Relaxed structures from a DFT study of these cases:
- HfCl4 adsorbed on a full inhibitor layer of 3-hexyne (bound by hexyne + H* → C6H11*; 2.7 per nm²) on amorphous MoO3 with 4.1 OH per nm² (a model of molybdenum's native oxide)
- the reaction O-[C6H11]* + HfCl4 → O-HfCl3* + [C6H11]Cl at a full inhibitor layer of 3-hexyne (bound by hexyne + H* → C6H11*; 2.7 per nm²) on amorphous MoO3 with 4.1 OH per nm² (a model of molybdenum's native oxide)
- the reaction O-H* + HfCl4 → O-HfCl3* + HCl at a full inhibitor layer of 3-hexyne (bound by hexyne + H* → C6H11*; 2.7 per nm²) on amorphous MoO3 with 4.1 OH per nm² (a model of molybdenum's native oxide)
- HfCl4 adsorbed on a full inhibitor layer of 3-hexyne (bound by hexyne + H* → C6H11*; 2.7 per nm²), less one molecule per cell, on amorphous MoO3 with 4.1 OH per nm² (a model of molybdenum's native oxide)
- the reaction O-H* + HfCl4 → O-HfCl3* + HCl at a full inhibitor layer of 3-hexyne (bound by hexyne + H* → C6H11*; 2.7 per nm²), less one molecule per cell, on amorphous MoO3 with 4.1 OH per nm² (a model of molybdenum's native oxide)
- the reaction O-[C6H11]* + HfCl4 → O-HfCl3* + [C6H11]Cl at a full inhibitor layer of 3-hexyne (bound by hexyne + H* → C6H11*; 2.7 per nm²), less one molecule per cell, on amorphous MoO3 with 4.1 OH per nm² (a model of molybdenum's native oxide)

They can include metastable forms and reference structures, such as a clean host or a free molecule. Learned potentials proposed many of the starting structures, and made any amorphous part.

A slab (C18H36Mo24O75), relaxed in r2SCAN+rVV10 with the first 43 atoms held:
153
Lattice="13 0 0 -6.5 11.2583 0 0 0 30" pbc="T T F"
O -2.151 4.494 6
O -0.95 9.185 7.229
O 8.567 1.091 7.396
Mo -2.117 4.834 7.626
O -1.539 6.527 7.747
O 6.435 5.624 7.984
O 9.152 5.327 8.115
O -0.499 4.087 8.322
O 10.257 3.019 8.43
O 5.813 8.746 8.506
O 2.169 2.164 8.592
O 3.189 4.625 8.637
Mo -1.074 8.255 8.609
O 0.763 7.199 8.722
Mo 8.963 1.84 8.828
O 2.924 8.847 8.979
O 7.749 3.328 9.081
Mo 7.602 5.463 9.164
O -2.623 8.65 9.317
O 4.824 2.537 9.488
Mo 2.947 3.269 9.6
O 0.022 9.267 9.84
O 9.829 0.616 9.915
O -0.38 1.605 9.937
O 7.693 7.056 9.885
Mo 1.635 8.255 9.87
Mo -0.291 3.282 9.985
O -5.095 9.765 10.029
O 7.378 1.193 10.089
Mo 6.277 8.704 10.109
O -2.503 11.09 10.23
Mo 6.331 2.698 10.397
O 1.331 3.843 10.587
O 6.424 4.612 10.554
O -1.199 6.78 10.633
O 5.244 7.024 10.683
O 5.21 9.742 10.908
Mo -3.538 9.984 10.949
O 9.081 5.018 10.977
O -1.529 3.874 11.064
O 2.178 7.141 11.236
O 3.85 4.557 11.278
O 2.118 9.838 11.312
O 3.025 2.054 11.463
Mo 9.012 0.255 11.622
O 9.057 2.458 11.718
Mo 4.913 5.755 11.886
O -2.703 8.598 11.979
O 5.964 2.44 12.053
Mo 9.671 4.043 12.285
Mo -1.498 7.243 12.255
O 7.218 8.256 12.328
O -4.089 10.892 12.354
O 10.315 0.208 12.661
O 7.52 0.504 12.846
O 0.174 7.724 12.774
O -2.148 5.777 12.946
O 0.823 2.006 13.027
Mo 2.727 1.698 13.143
O 6.11 5.081 13.072
O 3.924 6.67 13.079
Mo 1.966 7.054 13.214
O 11.113 3.115 13.477
O 4.545 0.765 13.611
O 8.624 4.427 13.628
O 3.274 3.099 13.892
O 1.495 5.572 13.855
Mo 6.271 1.194 13.974
Mo 7.128 8.383 14.056
Mo -0.541 2.263 14.263
O -1.817 8.139 14.434
O 2.21 8.182 14.483
O 5.736 9.375 14.506
O 6.586 2.868 14.614
O 6.984 6.75 14.769
O -4.393 9.04 14.764
O 11.937 0.747 14.945
O 2.133 0.762 14.932
Mo 6.718 4.773 14.916
H 2.814 9.582 14.969
H -2.287 10.767 14.982
O 6.548 0.268 15.346
O 3.269 10.404 15.308
O 0.081 3.239 15.516
H -0.749 4.717 15.734
O 5.292 4.899 15.77
O -1.443 5.393 15.91
O -2.516 10.397 15.856
Mo -2.603 8.31 15.952
O 7.964 4.723 16.21
O -3.531 6.841 16.152
H 0.731 9.437 16.172
Mo 4.887 10.299 16.167
O 10.143 3.1 16.264
Mo -4.399 11.063 16.45
Mo 9.938 4.75 16.608
H 2.693 6.359 16.604
O -6.12 10.612 16.615
O 4.807 8.809 16.94
O -1.245 8.097 17.135
H 2.056 4.839 17.228
H 7.268 7.561 17.242
C 0.904 9.162 17.215
H 1.952 8.866 17.289
O -3.882 9.285 17.388
C 2.58 5.755 17.507
C 0.06 7.976 17.535
O 11.065 0.198 17.563
O 2.407 0.896 17.691
H 3.577 5.485 17.859
H 1.282 11.191 17.852
H -0.409 10.716 17.975
H 11.506 2.531 18.106
C 0.616 10.366 18.111
H 6.341 5.331 18.24
C 0.419 6.85 18.163
O 10.068 4.877 18.291
H -0.344 6.089 18.299
C 7.447 7.869 18.269
C -4.593 8.772 18.479
C 1.817 6.537 18.584
C 11.548 0.581 18.773
H 2.363 7.455 18.819
C 11.741 1.896 18.954
H 0.52 3.923 19.004
H 5.545 7.523 19.105
C 6.651 5.687 19.224
H 3.454 9.634 19.212
H 5.943 9.99 19.238
H 0.761 10.113 19.163
C 6.581 7.214 19.293
H -2.012 9.482 19.312
H 7.668 5.332 19.403
H 1.783 5.949 19.505
H 1.379 2.498 19.568
H -4.269 10.45 19.726
C 5.269 10.707 19.721
C 0.627 3.237 19.847
C -4.132 9.363 19.77
H 5.989 5.237 19.966
H -2.491 7.972 20.088
C -2.664 9.051 20.07
C 3.964 10.005 20.101
C -0.715 2.567 20.161
H 6.834 7.554 20.299
H -1.429 3.337 20.474
H -4.77 8.996 20.575
H 3.288 10.69 20.616
H 5.779 11.077 20.611
H 0.989 3.803 20.707
H 4.16 9.155 20.756
H -0.606 1.871 20.995
H -2.375 9.465 21.036

A slab (C18H36Mo24O75), relaxed in r2SCAN+rVV10 with the first 43 atoms held:
153
Lattice="13 0 0 -6.5 11.2583 0 0 0 30" pbc="T T F"
O -2.151 4.494 6
O -0.95 9.185 7.229
O 8.567 1.091 7.396
Mo -2.117 4.834 7.626
O -1.539 6.527 7.747
O 6.435 5.624 7.984
O 9.152 5.327 8.115
O -0.499 4.087 8.322
O 10.257 3.019 8.43
O 5.813 8.746 8.506
O 2.169 2.164 8.592
O 3.189 4.625 8.637
Mo -1.074 8.255 8.609
O 0.763 7.199 8.722
Mo 8.963 1.84 8.828
O 2.924 8.847 8.979
O 7.749 3.328 9.081
Mo 7.602 5.463 9.164
O -2.623 8.65 9.317
O 4.824 2.537 9.488
Mo 2.947 3.269 9.6
O 0.022 9.267 9.84
O 9.829 0.616 9.915
O -0.38 1.605 9.937
O 7.693 7.056 9.885
Mo 1.635 8.255 9.87
Mo -0.291 3.282 9.985
O -5.095 9.765 10.029
O 7.378 1.193 10.089
Mo 6.277 8.704 10.109
O -2.503 11.09 10.23
Mo 6.331 2.698 10.397
O 1.331 3.843 10.587
O 6.424 4.612 10.554
O -1.199 6.78 10.633
O 5.244 7.024 10.683
O 5.21 9.742 10.908
Mo -3.538 9.984 10.949
O 9.081 5.018 10.977
O -1.529 3.874 11.064
O 2.178 7.141 11.236
O 3.85 4.557 11.278
O 2.118 9.838 11.312
O 3.034 2.05 11.452
Mo 9.017 0.255 11.623
O 9.056 2.456 11.722
Mo 4.909 5.758 11.886
O -2.7 8.599 11.992
O 5.97 2.439 12.053
Mo 9.653 4.047 12.297
Mo -1.503 7.234 12.255
O 7.177 8.278 12.38
O -4.09 10.892 12.352
O 10.315 0.205 12.669
O 7.525 0.503 12.843
O 0.16 7.729 12.775
O 0.84 2.031 13.025
O -2.143 5.762 12.956
Mo 2.743 1.701 13.133
O 6.103 5.077 13.063
O 3.933 6.692 13.08
Mo 1.991 7.133 13.208
O 11.093 3.119 13.491
O 4.552 0.754 13.605
O 8.589 4.425 13.622
O 3.293 3.102 13.88
Mo 6.28 1.17 13.985
O 1.534 5.701 13.972
Mo 7.11 8.381 14.111
Mo -0.524 2.314 14.257
O 2.239 8.36 14.373
O -1.844 8.036 14.471
O 6.572 2.844 14.635
O 5.773 9.423 14.617
O 6.908 6.75 14.791
O -4.372 8.962 14.82
O 2.159 0.751 14.905
Mo 6.656 4.754 14.924
O 11.988 0.817 14.991
H 2.884 9.672 15.012
H -2.263 10.732 14.957
O 6.561 0.217 15.336
O 3.347 10.463 15.402
O 0.093 3.322 15.491
O 5.194 4.874 15.717
O -2.489 10.378 15.839
H 0.421 6.671 16.039
Mo -2.62 8.269 15.978
H -0.795 4.534 16.197
O 7.854 4.751 16.239
O 9.921 3.066 16.318
O -3.453 6.735 16.257
Mo 4.956 10.384 16.28
H 2.908 6.966 16.385
Mo -4.324 11.094 16.444
O -1.419 5.199 16.573
H 1.91 4.686 16.733
O -6.058 10.69 16.672
Mo 9.804 4.673 16.849
C 0.866 7.184 16.884
O -1.22 8.181 17.131
O 4.831 8.908 17.074
C 2.25 6.774 17.24
H 7.456 7.362 17.314
O -3.865 9.302 17.404
O 11.075 0.323 17.604
O 2.537 0.96 17.64
C 2.297 5.276 17.566
C 0.076 8.033 17.556
H -0.075 2.006 17.671
H 1.24 10.582 17.706
H 3.32 4.954 17.757
H -0.5 10.688 17.924
H 5.263 6.278 17.959
H 2.649 7.362 18.07
C 7.496 7.837 18.289
H 1.693 5.058 18.449
C 0.427 10.367 18.403
C -0.765 2.123 18.502
O 9.597 4.627 18.527
C -4.667 8.858 18.46
C 11.198 1.276 18.56
H 6.544 5.25 18.61
C 0.383 8.877 18.748
H -0.369 4.141 18.942
C 5.84 6.048 18.857
H 9.148 1.37 19.023
H 1.338 8.556 19.166
C 6.574 7.291 19.342
H 0.571 10.965 19.305
H -2.418 10.212 19.405
H 1.699 2.768 19.454
C -0.436 3.189 19.485
H -0.381 8.693 19.508
H 3.419 10.289 19.546
H -4.876 10.687 19.515
C 10.089 1.198 19.558
H 5.152 5.672 19.615
H 5.841 8.059 19.619
C -4.498 9.674 19.7
C 0.9 2.915 20.183
H -1.232 3.313 20.22
C -3.047 9.756 20.17
H 10.196 2.01 20.276
H 7.137 7.06 20.253
C 3.544 11.101 20.265
H -2.657 8.76 20.387
H -5.13 9.243 20.478
H 0.837 2.011 20.792
H 1.177 3.747 20.833
H 4.467 10.92 20.82
H 2.71 11.059 20.968
H -2.969 10.362 21.073

A slab (C18H36Mo24O75), relaxed in r2SCAN+rVV10 with the first 43 atoms held:
153
Lattice="13 0 0 -6.5 11.2583 0 0 0 30" pbc="T T F"
O -2.151 4.494 6
O -0.95 9.185 7.229
O 8.567 1.091 7.396
Mo -2.117 4.834 7.626
O -1.539 6.527 7.747
O 6.435 5.624 7.984
O 9.152 5.327 8.115
O -0.499 4.087 8.322
O 10.257 3.019 8.43
O 5.813 8.746 8.506
O 2.169 2.164 8.592
O 3.189 4.625 8.637
Mo -1.074 8.255 8.609
O 0.763 7.199 8.722
Mo 8.963 1.84 8.828
O 2.924 8.847 8.979
O 7.749 3.328 9.081
Mo 7.602 5.463 9.164
O -2.623 8.65 9.317
O 4.824 2.537 9.488
Mo 2.947 3.269 9.6
O 0.022 9.267 9.84
O 9.829 0.616 9.915
O -0.38 1.605 9.937
O 7.693 7.056 9.885
Mo 1.635 8.255 9.87
Mo -0.291 3.282 9.985
O -5.095 9.765 10.029
O 7.378 1.193 10.089
Mo 6.277 8.704 10.109
O -2.503 11.09 10.23
Mo 6.331 2.698 10.397
O 1.331 3.843 10.587
O 6.424 4.612 10.554
O -1.199 6.78 10.633
O 5.244 7.024 10.683
O 5.21 9.742 10.908
Mo -3.538 9.984 10.949
O 9.081 5.018 10.977
O -1.529 3.874 11.064
O 2.178 7.141 11.236
O 3.85 4.557 11.278
O 2.118 9.838 11.312
O 3.026 2.053 11.462
Mo 9.009 0.256 11.622
O 9.052 2.46 11.722
Mo 4.914 5.754 11.884
O -2.702 8.598 11.98
O 5.965 2.44 12.053
Mo 9.667 4.046 12.289
Mo -1.496 7.245 12.254
O 7.217 8.254 12.325
O -4.087 10.892 12.354
O 10.311 0.211 12.662
O 7.517 0.504 12.848
O 0.177 7.724 12.775
O -2.148 5.78 12.945
O 0.819 1.999 13.02
Mo 2.725 1.699 13.142
O 6.112 5.079 13.071
O 3.924 6.666 13.078
Mo 1.964 7.044 13.211
O 11.108 3.11 13.48
O 4.544 0.77 13.618
O 8.628 4.431 13.637
O 1.489 5.556 13.837
O 3.266 3.103 13.889
Mo 6.272 1.194 13.98
Mo 7.127 8.383 14.054
Mo -0.544 2.255 14.257
O -1.806 8.156 14.435
O 2.213 8.159 14.49
O 5.739 9.379 14.502
O 6.583 2.87 14.62
O 6.974 6.752 14.773
O -4.395 9.044 14.76
O 11.927 0.743 14.95
O 2.127 0.768 14.931
Mo 6.698 4.779 14.921
H 2.82 9.554 14.971
H -2.293 10.777 14.977
O 6.55 0.265 15.349
O 3.269 10.377 15.317
O 0.073 3.233 15.508
H -0.777 4.695 15.723
O 5.262 4.902 15.755
O -1.472 5.373 15.883
Mo -2.605 8.319 15.947
O -2.52 10.407 15.852
O -3.531 6.846 16.123
O 7.935 4.733 16.227
H 0.762 9.367 16.156
Mo 4.886 10.301 16.177
O 10.11 3.095 16.298
H 2.266 5.461 16.497
Mo -4.4 11.078 16.455
Mo 9.913 4.753 16.607
O -6.121 10.628 16.626
O 4.845 8.807 16.944
O -1.256 8.094 17.14
C 0.929 9.073 17.194
H 7.382 7.422 17.332
H 1.97 8.752 17.266
O -3.88 9.297 17.384
C 2.196 5.129 17.534
C 0.057 7.905 17.5
O 11.024 0.183 17.579
H 1.497 4.291 17.564
O 2.403 0.918 17.689
H 3.178 4.763 17.84
H 1.353 11.084 17.856
H -0.348 10.648 17.967
C 0.367 6.737 18.078
C 0.667 10.273 18.104
H -0.449 6.032 18.214
H 11.19 2.499 18.329
O 10.051 4.914 18.287
H 6.228 5.339 18.321
H 5.062 6.659 18.32
C 7.58 7.777 18.338
C 1.735 6.274 18.445
H 2.454 7.094 18.404
C -4.537 8.764 18.494
C 11.42 0.51 18.837
C 5.786 6.125 18.937
C 11.463 1.82 19.131
H 3.465 9.441 19.107
H 0.803 10.005 19.154
H 5.929 9.952 19.187
H -1.99 9.579 19.305
H -0.187 4.154 19.509
H 1.719 5.92 19.482
C 6.862 7.072 19.455
H -4.281 10.47 19.725
C 5.207 10.591 19.708
H 0.93 2.83 19.845
H 5.252 5.647 19.759
C -4.101 9.389 19.776
C 3.945 9.784 20.024
H 7.587 6.508 20.054
H 6.414 7.803 20.138
H -2.408 8.066 20.109
C -2.621 9.137 20.075
C 0.064 3.372 20.228
C -1.132 2.434 20.42
H 4.188 8.904 20.621
H -4.724 8.996 20.582
H 3.224 10.389 20.576
H 5.684 10.93 20.629
H 11.024 3.022 20.802
H -2.342 9.577 21.033
H -0.906 1.677 21.173
H 0.337 3.852 21.169

A slab (C18Cl3H35HfMo24O75), relaxed in r2SCAN+rVV10 with the first 43 atoms held:
156
Lattice="13 0 0 -6.5 11.2583 0 0 0 30" pbc="T T F"
O -2.151 4.494 6
O -0.95 9.185 7.229
O 8.567 1.091 7.396
Mo -2.117 4.834 7.626
O -1.539 6.527 7.747
O 6.435 5.624 7.984
O 9.152 5.327 8.115
O -0.499 4.087 8.322
O 10.257 3.019 8.43
O 5.813 8.746 8.506
O 2.169 2.164 8.592
O 3.189 4.625 8.637
Mo -1.074 8.255 8.609
O 0.763 7.199 8.722
Mo 8.963 1.84 8.828
O 2.924 8.847 8.979
O 7.749 3.328 9.081
Mo 7.602 5.463 9.164
O -2.623 8.65 9.317
O 4.824 2.537 9.488
Mo 2.947 3.269 9.6
O 0.022 9.267 9.84
O 9.829 0.616 9.915
O -0.38 1.605 9.937
O 7.693 7.056 9.885
Mo 1.635 8.255 9.87
Mo -0.291 3.282 9.985
O -5.095 9.765 10.029
O 7.378 1.193 10.089
Mo 6.277 8.704 10.109
O -2.503 11.09 10.23
Mo 6.331 2.698 10.397
O 1.331 3.843 10.587
O 6.424 4.612 10.554
O -1.199 6.78 10.633
O 5.244 7.024 10.683
O 5.21 9.742 10.908
Mo -3.538 9.984 10.949
O 9.081 5.018 10.977
O -1.529 3.874 11.064
O 2.178 7.141 11.236
O 3.85 4.557 11.278
O 2.118 9.838 11.312
O 3.023 2.051 11.49
Mo 9.014 0.261 11.626
O 9.049 2.455 11.726
Mo 4.895 5.769 11.883
O -2.683 8.609 11.998
O 5.968 2.437 12.054
Mo 9.64 4.05 12.311
Mo -1.497 7.235 12.251
O 7.273 8.25 12.308
O -4.088 10.879 12.366
O 10.322 0.214 12.658
O 0.168 7.752 12.762
O 7.529 0.512 12.869
O -2.145 5.766 12.949
O 6.128 5.115 13.027
O 0.83 1.963 13.095
O 3.918 6.689 13.085
Mo 2.721 1.671 13.161
Mo 1.963 7.079 13.205
O 11.072 3.128 13.511
O 4.565 0.735 13.624
O 8.563 4.426 13.622
O 1.475 5.583 13.799
O 3.27 3.056 13.939
Mo 6.274 1.193 13.997
Mo 7.167 8.41 14.031
Mo -0.541 2.348 14.313
O 5.887 9.573 14.42
O -1.801 7.965 14.468
O 2.191 8.189 14.495
O 6.523 2.888 14.638
O 6.839 6.827 14.751
O -4.301 8.906 14.792
Mo 6.584 4.792 14.905
O 2.203 0.683 14.984
H 2.871 9.627 14.951
H -2.191 10.668 15.051
O 11.947 0.898 15.153
O 3.359 10.436 15.261
O 6.573 0.281 15.377
O 0.105 3.399 15.462
O 5.077 4.972 15.594
O -2.441 10.28 15.91
H 2.131 5.294 16.035
H -0.21 5.881 16.006
Mo -2.596 8.203 15.959
Mo 4.97 10.279 16.142
O -3.401 6.614 16.234
O 7.687 4.87 16.286
Mo -4.327 10.982 16.486
O 10.515 3.916 16.684
C 0.449 6.36 16.726
O 4.867 8.696 16.692
O -6.054 10.554 16.666
C 1.787 5.742 16.968
O -1.201 7.976 17.108
H 2.366 8.741 17.061
H 2.518 6.506 17.245
H 1.134 9.994 17.225
H 7.317 7.378 17.293
Mo 9.451 4.985 17.428
C 0.022 7.448 17.39
O -3.857 9.143 17.394
H -0.849 2.251 17.637
O 2.494 0.79 17.742
H 1.078 3.848 17.74
O 4.579 11.235 17.663
Cl 5.179 2.658 17.798
C 1.705 9.239 17.769
C 1.754 4.648 18.04
H 5.65 5.66 18.074
H 2.75 4.22 18.168
C 7.555 7.661 18.316
C 0.788 8.208 18.425
H 4.836 7.143 18.511
C -4.521 8.608 18.495
H 2.319 9.745 18.514
C -1.075 1.908 18.642
O 8.358 3.859 18.55
O -2.679 5.755 18.663
C 11.364 0.695 18.773
C 5.488 6.36 18.9
H 1.419 5.042 19.003
H 1.378 7.5 19.01
H 0.087 8.69 19.108
H -2.029 9.71 19.199
Hf 6.924 2.874 19.301
H -0.668 3.823 19.434
C 6.807 6.942 19.401
H 5.123 9.273 19.362
H 1.43 2.386 19.656
H 4.961 5.835 19.697
Cl 7.563 0.714 19.844
C -0.707 2.791 19.789
H 7.434 6.135 19.804
C -4.059 9.215 19.779
H -4.359 10.271 19.79
H -2.202 8.099 19.915
C -2.544 9.134 19.97
H 3.456 11.015 20.044
C 4.524 11.242 20.043
H 6.622 7.606 20.248
C 5.316 9.946 20.198
H 6.387 10.145 20.225
C 0.643 2.406 20.41
H -1.483 2.758 20.56
H -4.575 8.724 20.604
H 11.208 0.651 20.885
H 0.59 1.411 20.858
H -2.263 9.546 20.939
H 5.036 9.432 21.12
H 0.927 3.117 21.189
Cl 6.263 3.842 21.31

A slab (C18H36Mo24O75), relaxed in r2SCAN+rVV10 with the first 43 atoms held:
153
Lattice="13 0 0 -6.5 11.2583 0 0 0 30" pbc="T T F"
O -2.151 4.494 6
O -0.95 9.185 7.229
O 8.567 1.091 7.396
Mo -2.117 4.834 7.626
O -1.539 6.527 7.747
O 6.435 5.624 7.984
O 9.152 5.327 8.115
O -0.499 4.087 8.322
O 10.257 3.019 8.43
O 5.813 8.746 8.506
O 2.169 2.164 8.592
O 3.189 4.625 8.637
Mo -1.074 8.255 8.609
O 0.763 7.199 8.722
Mo 8.963 1.84 8.828
O 2.924 8.847 8.979
O 7.749 3.328 9.081
Mo 7.602 5.463 9.164
O -2.623 8.65 9.317
O 4.824 2.537 9.488
Mo 2.947 3.269 9.6
O 0.022 9.267 9.84
O 9.829 0.616 9.915
O -0.38 1.605 9.937
O 7.693 7.056 9.885
Mo 1.635 8.255 9.87
Mo -0.291 3.282 9.985
O -5.095 9.765 10.029
O 7.378 1.193 10.089
Mo 6.277 8.704 10.109
O -2.503 11.09 10.23
Mo 6.331 2.698 10.397
O 1.331 3.843 10.587
O 6.424 4.612 10.554
O -1.199 6.78 10.633
O 5.244 7.024 10.683
O 5.21 9.742 10.908
Mo -3.538 9.984 10.949
O 9.081 5.018 10.977
O -1.529 3.874 11.064
O 2.178 7.141 11.236
O 3.85 4.557 11.278
O 2.118 9.838 11.312
O 3.04 2.049 11.442
Mo 9.02 0.255 11.627
O 9.055 2.455 11.723
Mo 4.902 5.764 11.887
O -2.715 8.586 11.976
O 5.97 2.444 12.054
Mo 9.663 4.046 12.292
Mo -1.509 7.231 12.258
O 7.197 8.293 12.397
O -4.086 10.888 12.355
O 10.319 0.2 12.672
O 0.16 7.735 12.771
O 7.532 0.509 12.854
O -2.133 5.743 12.93
O 0.833 1.98 12.988
Mo 2.737 1.684 13.118
O 6.113 5.087 13.06
O 3.923 6.684 13.079
Mo 1.967 7.123 13.217
O 11.106 3.076 13.471
O 4.563 0.75 13.581
O 8.63 4.427 13.647
O 3.272 3.08 13.886
Mo 6.276 1.194 13.974
O 1.521 5.679 13.957
Mo 7.113 8.392 14.128
Mo -0.518 2.259 14.235
O -1.873 8.036 14.423
O 2.238 8.319 14.412
O 6.54 2.879 14.617
O 5.753 9.406 14.613
O 6.925 6.749 14.794
O 2.157 0.707 14.868
Mo 6.621 4.78 14.92
O -4.401 9.012 14.873
H -2.268 10.7 14.879
O 11.996 0.781 15.014
H 2.915 9.613 15.048
O 6.553 0.279 15.354
O 0.123 3.293 15.435
O 3.363 10.406 15.451
H -0.891 4.572 15.66
O 5.167 4.91 15.72
O -2.46 10.369 15.777
O -1.588 5.242 15.859
Mo -2.602 8.272 15.965
O 9.927 2.97 16.215
O 7.839 4.724 16.241
O -3.54 6.821 16.233
Mo 4.983 10.356 16.308
H 2.795 6.652 16.357
Mo -4.293 11.074 16.421
Mo 9.802 4.621 16.58
O -6.022 10.645 16.66
H 0.256 6.061 16.795
H 0.94 9.984 16.839
O -1.149 8.086 17.038
C 0.849 6.9 17.142
O 4.899 8.877 17.103
C 2.306 6.658 17.34
C 0.201 8.06 17.312
H 2.164 4.493 17.43
O -3.702 9.387 17.499
O 11.102 0.29 17.638
O 2.533 1.015 17.551
H 0.075 1.836 17.703
C 0.749 9.385 17.735
H 2.775 7.473 17.895
C 2.579 5.316 18.018
H 3.652 5.147 18.114
H 1.719 9.209 18.202
H -1.103 10.43 18.171
O 9.93 4.713 18.265
C -0.692 2.121 18.416
C 11.199 1.371 18.457
H -3.486 7.025 18.467
H 9.119 1.595 18.647
H -0.114 4.134 18.665
C -4.191 8.972 18.735
C -0.17 10.164 18.671
H 2.135 5.282 19.015
H -5.382 10.742 18.997
H 0.313 11.091 18.984
C -3.997 7.709 19.128
C 9.984 1.514 19.315
C -0.373 3.276 19.297
H 7.547 5.422 19.419
H 1.685 2.657 19.634
H -0.416 9.585 19.564
C -4.789 10.047 19.593
H 3.49 0.033 19.703
H 6.465 6.776 19.745
H 3.243 10.649 19.716
H 10.046 2.453 19.864
H -1.24 3.58 19.884
C 7.299 6.196 20.147
C 0.812 2.959 20.215
C 9.8 0.331 20.267
H -5.491 9.576 20.284
C 8.512 7.099 20.4
C -3.718 10.809 20.377
H 8.882 0.44 20.845
H 1.084 3.829 20.815
H -3.681 6.495 20.826
H 0.559 2.142 20.893
H 2.328 0.327 20.995
H 10.637 0.261 20.964
H -3.163 10.128 21.025
H 6.972 5.709 21.067
H 8.264 7.859 21.143

A slab (C18Cl4H36HfMo24O75), relaxed in r2SCAN+rVV10 with the first 43 atoms held:
158
Lattice="13 0 0 -6.5 11.2583 0 0 0 30" pbc="T T F"
O -2.151 4.494 6
O -0.95 9.185 7.229
O 8.567 1.091 7.396
Mo -2.117 4.834 7.626
O -1.539 6.527 7.747
O 6.435 5.624 7.984
O 9.152 5.327 8.115
O -0.499 4.087 8.322
O 10.257 3.019 8.43
O 5.813 8.746 8.506
O 2.169 2.164 8.592
O 3.189 4.625 8.637
Mo -1.074 8.255 8.609
O 0.763 7.199 8.722
Mo 8.963 1.84 8.828
O 2.924 8.847 8.979
O 7.749 3.328 9.081
Mo 7.602 5.463 9.164
O -2.623 8.65 9.317
O 4.824 2.537 9.488
Mo 2.947 3.269 9.6
O 0.022 9.267 9.84
O 9.829 0.616 9.915
O -0.38 1.605 9.937
O 7.693 7.056 9.885
Mo 1.635 8.255 9.87
Mo -0.291 3.282 9.985
O -5.095 9.765 10.029
O 7.378 1.193 10.089
Mo 6.277 8.704 10.109
O -2.503 11.09 10.23
Mo 6.331 2.698 10.397
O 1.331 3.843 10.587
O 6.424 4.612 10.554
O -1.199 6.78 10.633
O 5.244 7.024 10.683
O 5.21 9.742 10.908
Mo -3.538 9.984 10.949
O 9.081 5.018 10.977
O -1.529 3.874 11.064
O 2.178 7.141 11.236
O 3.85 4.557 11.278
O 2.118 9.838 11.312
O 3.002 2.047 11.463
Mo 9.027 0.253 11.634
O 9.077 2.452 11.724
Mo 4.901 5.765 11.891
O -2.718 8.574 11.964
O 5.967 2.452 12.053
Mo 9.679 4.052 12.283
Mo -1.502 7.23 12.261
O 7.207 8.294 12.409
O -4.088 10.874 12.36
O 10.311 0.186 12.703
O 7.541 0.521 12.849
O 0.164 7.779 12.759
O -2.09 5.712 12.905
O 0.785 1.893 13.046
Mo 2.739 1.664 13.145
O 6.109 5.092 13.065
O 3.921 6.693 13.074
Mo 1.98 7.201 13.208
O 11.129 3.015 13.481
O 4.558 0.78 13.555
O 8.668 4.43 13.65
O 3.201 3.089 13.904
Mo 6.275 1.234 13.954
O 1.527 5.799 14.021
Mo 7.105 8.4 14.142
Mo -0.527 2.223 14.286
O 2.317 8.463 14.321
O -1.909 7.98 14.39
O 6.538 2.908 14.587
O 5.773 9.425 14.602
O 6.898 6.745 14.822
H -2.247 10.605 14.791
O 2.198 0.664 14.873
Mo 6.609 4.813 14.944
O -4.423 9.02 14.929
H 3.025 9.662 15.043
O 11.964 0.778 15.221
O 6.55 0.342 15.346
O 0.137 3.33 15.388
H -0.896 4.689 15.538
O -1.648 5.295 15.697
O -2.4 10.302 15.704
O 3.446 10.325 15.67
O 5.162 4.891 15.759
Mo -2.618 8.205 15.952
H 0.691 9.56 15.996
O 10.036 2.954 16.227
O 7.85 4.676 16.237
O -3.624 6.814 16.241
H 2.515 5.911 16.286
Mo 5.083 10.487 16.43
Mo -4.186 11.045 16.44
Mo 9.816 4.613 16.524
O -5.949 10.703 16.737
O -1.166 7.859 16.986
C 0.804 9.187 17.018
C 0.204 7.831 17.099
C 2.265 6.382 17.245
O 5.222 8.841 17.178
H 1.872 9.103 17.206
H 0.148 5.769 17.329
C 0.797 6.636 17.252
H 2.825 7.319 17.277
O 2.709 1.009 17.509
O -3.588 9.385 17.524
H -0.88 10.351 17.723
H 7.3 2.336 17.942
H 0.676 11.131 17.941
C 0.161 10.172 17.987
O 4.676 11.155 17.996
O 10.024 4.785 18.188
H 2.246 4.465 18.263
H 3.8 5.296 18.309
C 2.721 5.444 18.362
H 9.667 2.037 18.516
H -3.053 7.119 18.607
H -1.502 2.787 18.913
C -3.503 9.147 18.901
C 7.62 2.562 18.963
H 7.752 3.642 19.049
H 0.199 9.805 19.012
H 4.432 0.332 19.211
H 8.736 0.741 19.241
Hf 4.945 9.285 19.189
C 8.919 1.822 19.28
H 2.478 5.847 19.347
C -3.179 7.918 19.327
H -4.523 10.962 19.352
H 0.313 4.406 19.541
H 6.82 2.265 19.642
Cl 5.962 7.246 19.683
C -3.753 10.324 19.789
C -1.161 2.866 19.947
Cl 2.772 8.971 19.885
H -1.27 5.032 20.014
H -0.383 2.103 20.074
C -2.51 11.159 20.107
C -0.543 4.241 20.196
H 9.377 5.48 20.52
C 9.506 2.139 20.614
H -1.752 10.55 20.603
C -2.927 7.53 20.746
H -4.182 9.947 20.717
H 3.722 0.722 20.774
H -1.861 7.276 20.824
Cl 5.988 10.603 20.797
C 10.732 2.57 20.907
H -0.192 4.331 21.228
C 9.252 6.322 21.202
H 8.191 6.567 21.245
H -3.084 8.372 21.423
Cl 8.4 1.83 21.948
H 10.973 2.717 21.957
H -3.431 5.998 22.194
